Relaxed structures: Si0.9375Ge0.0625/Si0.4375Ge0.5Sn0.0625 on Si0.625Ge0.375(001)

Each layer is strained to the substrate's lattice, and an alloy is one quasirandom cell.

Bulk Si0.4375Ge0.5Sn0.0625, strained in its (001) plane (16 Ge, 14 Si and 2 Sn atoms), relaxed in r2SCAN+rVV10:
32
Lattice="7.798 0 0 0 7.798 0 0 0 11.3405" pbc="T T T"
Si 3.919 0.015 0.661
Ge 7.778 0.028 0.684
Si 0 3.869 0.711
Ge 3.899 3.893 0.689
Si 1.94 3.904 2.072
Si 5.86 3.904 2.069
Ge 1.996 7.796 2.072
Ge 5.803 7.793 2.071
Ge 5.746 1.966 3.439
Ge 2.064 1.986 3.472
Ge 1.95 5.818 3.519
Ge 5.851 5.838 3.49
Si 3.928 1.972 4.943
Sn 7.785 1.92 4.963
Ge 3.921 5.823 4.957
Ge 7.78 5.89 4.97
Si 4.015 3.865 6.318
Ge 3.903 0.03 6.372
Ge 7.676 3.989 6.436
Si 0.002 7.719 6.487
Sn 2 3.892 7.843
Si 5.791 3.899 7.847
Ge 1.944 7.79 7.862
Ge 5.856 7.791 7.855
Si 5.843 1.974 9.242
Si 5.82 5.818 9.214
Si 1.946 1.862 9.345
Si 1.965 5.924 9.313
Si 3.915 1.922 10.636
Si 7.777 1.973 10.635
Ge 7.774 5.82 10.63
Ge 3.917 5.885 10.636

A superlattice of the two layers (28 Ge, 65 Si and 3 Sn atoms), relaxed in r2SCAN:
96
Lattice="7.798 0 0 0 7.798 0 0 0 33.1782" pbc="T T T"
Si 3.896 0.019 0.631
Si 3.894 3.877 0.664
Si 0.002 3.991 0.772
Si 0 7.701 0.759
Si 1.973 3.916 2.045
Si 5.823 3.916 2.046
Si 1.977 7.78 2.034
Si 5.819 7.78 2.032
Si 5.843 1.946 3.365
Si 1.954 1.95 3.36
Si 1.984 5.847 3.396
Si 5.814 5.851 3.401
Si 0.003 1.951 4.697
Si 3.895 1.952 4.716
Si 0.003 5.847 4.704
Si 3.895 5.846 4.765
Si 0.025 0.005 6.033
Si 3.875 0.01 6.065
Si 0.001 3.894 6.052
Si 3.899 3.889 6.084
Si 1.94 0.009 7.411
Ge 5.859 0.009 7.411
Si 1.942 3.892 7.411
Si 5.858 3.892 7.412
Si 1.924 5.85 8.739
Si 1.946 1.95 8.765
Si 5.854 1.974 8.785
Si 5.875 5.826 8.759
Si 0.004 1.955 10.113
Si 3.897 1.952 10.115
Si 0.005 5.846 10.112
Ge 3.897 5.85 10.112
Si 0.001 0.006 11.449
Si 3.902 0.027 11.485
Si 0.005 3.898 11.456
Si 3.897 3.876 11.474
Si 1.937 0.01 12.808
Si 5.865 0.01 12.811
Si 1.947 3.894 12.798
Si 5.854 3.895 12.8
Si 1.939 5.843 14.129
Si 5.863 5.846 14.137
Si 1.944 1.962 14.153
Si 5.858 1.959 14.161
Si 3.896 5.864 15.438
Si 3.896 1.947 15.487
Si 0.008 1.988 15.505
Si 0.008 5.818 15.497
Ge 0.018 0.004 16.845
Si 3.887 7.778 16.784
Si 0.006 3.903 16.895
Ge 3.901 3.935 16.855
Si 1.948 3.921 18.248
Si 5.859 3.921 18.24
Ge 5.796 7.779 18.187
Ge 2.01 7.783 18.254
Ge 2.073 1.99 19.629
Ge 5.742 1.954 19.572
Ge 1.956 5.818 19.707
Ge 5.85 5.852 19.656
Sn 7.782 1.915 21.106
Si 3.936 1.971 21.099
Ge 3.928 5.826 21.134
Ge 7.777 5.895 21.14
Ge 3.904 0.035 22.539
Si 4.02 3.861 22.481
Ge 7.672 3.981 22.591
Si 0.003 7.726 22.649
Sn 1.999 3.887 24.004
Si 5.792 3.895 24.008
Ge 1.943 7.793 24.027
Ge 5.858 7.794 24.018
Si 5.843 1.974 25.403
Si 5.821 5.816 25.369
Si 1.945 1.859 25.514
Si 1.964 5.924 25.477
Si 3.919 1.914 26.799
Si 7.77 1.971 26.797
Ge 7.768 5.818 26.792
Ge 3.921 5.887 26.796
Si 3.931 0.012 28.174
Ge 7.759 0.028 28.187
Ge 3.898 3.889 28.18
Si 7.793 3.865 28.212
Ge 1.987 7.792 29.549
Si 1.941 3.897 29.56
Si 5.851 3.897 29.565
Ge 5.804 7.792 29.616
Ge 2.057 1.973 30.95
Ge 5.737 1.988 30.974
Ge 1.947 5.819 30.988
Ge 5.848 5.805 31.011
Sn 0.004 1.952 32.475
Si 3.892 1.966 32.454
Ge 0.003 5.839 32.463
Ge 3.892 5.829 32.45
